Hexagonal Re3P2S3 from first principles

The formula and the starting structure were drawn at random, so another structure may well be more stable.

Method
Structure relaxed by PBEsol in the program VASP. Relaxed separately: the machine-learned potential PET-OMAD-S and PBE (GPAW).

Computing times, on virtual CPUs of a shared server
Method | k-points | One run
PBEsol (VASP) | 6×6×13 | not given
PBE (GPAW) | 6×6×13 | 2.3 min on 2 CPUs
r2SCAN (GPAW) | 6×6×13 | 2.6 min on 6 CPUs
PET-OMAD-S | n/a | under 1 s on 1 CPU
One run is the wall time to compute the 8-atom cell from scratch, at fixed geometry with those k-points, plus any analysis of its bands, orbitals and charges, which differs between methods.

The density of states is a broadened average over interpolated bands, and can be 20% or more from the value at the Fermi level itself. The formation energy's elemental references include orthorhombic P and the S8 molecule.

Structure
The crystal is hexagonal (P-62m). Its primitive cell in extended XYZ format, in Å:
8
Lattice="6.9018 0 0 -3.4509 5.9772 0 0 0 2.8466" pbc="T T T"
P 3.451 1.992 0
P 0 3.985 0
S 1.745 0 1.423
S -0.872 1.511 1.423
S 2.578 4.466 1.423
Re 4.043 0 1.423
Re 1.429 2.476 1.423
Re -2.021 3.501 1.423

Properties
Method | Formation energy (eV/atom) | Volume per atom (Å³) | Bulk modulus (GPa) | Density of states at E_F (states/eV per atom)
PBEsol | 0.010 | 14.68 | n/a | 0.70
PET-OMAD-S | −0.025 | 14.56 | 189 | n/a
PBE | 0.105 | 15.14 | n/a | 0.76

It has no band gap in PBEsol, and the states at the Fermi level are mainly Re d.

Stability
At 0 K, PET-OMAD-S finds no imaginary vibration in a supercell of 16 atoms.